Relaxed crystal structures

Sb3AsS6 (Pmn21), relaxed in r2SCAN+rVV10:
{"group": "Pmn2_1", "cell": {"a": 3.762, "b": 11.567, "c": 11.065}, "sites": [["Sb", "2a", 0, 0.6017, 0.286], ["Sb", "2a", 0, 0.106, 0.7237], ["Sb", "2a", 0, 0.7823, 0.9192], ["As", "2a", 0, 0.3032, 0.0723], ["S", "2a", 0, 0.7925, 0.3846], ["S", "2a", 0, 0.302, 0.6334], ["S", "2a", 0, 0.4614, 0.9499], ["S", "2a", 0, 0.9517, 0.0637], ["S", "2a", 0, 0.1244, 0.3047], ["S", "2a", 0, 0.6256, 0.6869]]}

Tl5Sb10As3S22 (P1), relaxed in r2SCAN+rVV10:
{"group": "P1", "cell": {"a": 7.428, "b": 8.742, "c": 17.658, "alpha": 103.68, "beta": 91.3, "gamma": 110.03}, "sites": [["Tl", "1a", 0, 0, 0], ["Tl", "1a", 0.0267, 0.5683, 0.1628], ["Tl", "1a", 0.4623, 0.2937, 0.3686], ["Tl", "1a", 0.5538, 0.8837, 0.5655], ["Tl", "1a", 0.921, 0.3888, 0.8086], ["Sb", "1a", 0.0881, 0.8521, 0.5932], ["Sb", "1a", 0.1, 0.3101, 0.5814], ["Sb", "1a", 0.394, 0.4275, 0.7852], ["Sb", "1a", 0.4717, 0.8174, 0.9835], ["Sb", "1a", 0.5274, 0.4164, 0.9985], ["Sb", "1a", 0.5325, 0.7083, 0.2053], ["Sb", "1a", 0.6428, 0.4281, 0.5982], ["Sb", "1a", 0.819, 0.8399, 0.7771], ["Sb", "1a", 0.9422, 0.8624, 0.379], ["Sb", "1a", 0.988, 0.4585, 0.3954], ["As", "1a", 0.3741, 0.9667, 0.8031], ["As", "1a", 0.4962, 0.1823, 0.1545], ["As", "1a", 0.9804, 0.08, 0.2125], ["S", "1a", 0.1401, 0.3557, 0.2751], ["S", "1a", 0.1488, 0.9617, 0.2736], ["S", "1a", 0.1942, 0.7336, 0.38], ["S", "1a", 0.2078, 0.0843, 0.5089], ["S", "1a", 0.2227, 0.7843, 0.8746], ["S", "1a", 0.25, 0.4948, 0.4942], ["S", "1a", 0.26, 0.5255, 0.9793], ["S", "1a", 0.2821, 0.1826, 0.8663], ["S", "1a", 0.2968, 0.9066, 0.095], ["S", "1a", 0.3242, 0.32, 0.1022], ["S", "1a", 0.509, 0.6699, 0.699], ["S", "1a", 0.5334, 0.2461, 0.6945], ["S", "1a", 0.6812, 0.0581, 0.8583], ["S", "1a", 0.6839, 0.6017, 0.8753], ["S", "1a", 0.7043, 0.585, 0.2802], ["S", "1a", 0.7087, 0.0197, 0.274], ["S", "1a", 0.7273, 0.7169, 0.0954], ["S", "1a", 0.7328, 0.216, 0.0814], ["S", "1a", 0.7771, 0.2091, 0.5131], ["S", "1a", 0.8058, 0.678, 0.4976], ["S", "1a", 0.9359, 0.0269, 0.6787], ["S", "1a", 0.9554, 0.5983, 0.6745]]}

CuPtSbS3 (P212121), relaxed in r2SCAN+rVV10:
{"group": "P2_12_12_1", "cell": {"a": 4.859, "b": 7.608, "c": 12.548}, "sites": [["Cu", "4a", 0.0258, 0.1169, 0.4407], ["Pt", "4a", 0.008, 0.6333, 0.7486], ["Sb", "4a", 0.0808, 0.1233, 0.1332], ["S", "4a", 0.2359, 0.1332, 0.9143], ["S", "4a", 0.2398, 0.6305, 0.9129], ["S", "4a", 0.2478, 0.3805, 0.7044]]}

AgPtSbS3 (P212121), relaxed in r2SCAN+rVV10:
{"group": "P2_12_12_1", "cell": {"a": 4.782, "b": 7.95, "c": 13.365}, "sites": [["Ag", "4a", 0.0435, 0.169, 0.4468], ["Pt", "4a", 0.0168, 0.596, 0.7433], ["Sb", "4a", 0.0491, 0.1684, 0.1309], ["S", "4a", 0.1988, 0.1098, 0.9153], ["S", "4a", 0.2105, 0.5697, 0.9007], ["S", "4a", 0.2328, 0.3394, 0.7107]]}

CuPdSbS3 (P212121), relaxed in r2SCAN+rVV10:
{"group": "P2_12_12_1", "cell": {"a": 4.935, "b": 7.525, "c": 12.664}, "sites": [["Cu", "4a", 0.0277, 0.1169, 0.4379], ["Pd", "4a", 0.0075, 0.6313, 0.7503], ["Sb", "4a", 0.0548, 0.1244, 0.1291], ["S", "4a", 0.2215, 0.1311, 0.9144], ["S", "4a", 0.2322, 0.629, 0.9157], ["S", "4a", 0.2521, 0.3793, 0.7047]]}

BiSb3S6 (Pmn21), relaxed in r2SCAN+rVV10:
{"group": "Pmn2_1", "cell": {"a": 3.889, "b": 11.412, "c": 11.151}, "sites": [["Sb", "2a", 0, 0.5987, 0.287], ["Sb", "2a", 0, 0.1022, 0.711], ["Sb", "2a", 0, 0.7739, 0.9205], ["Bi", "2a", 0, 0.2637, 0.0784], ["S", "2a", 0, 0.7996, 0.3715], ["S", "2a", 0, 0.3, 0.6248], ["S", "2a", 0, 0.4549, 0.9398], ["S", "2a", 0, 0.9558, 0.058], ["S", "2a", 0, 0.1237, 0.3139], ["S", "2a", 0, 0.6308, 0.6951]]}
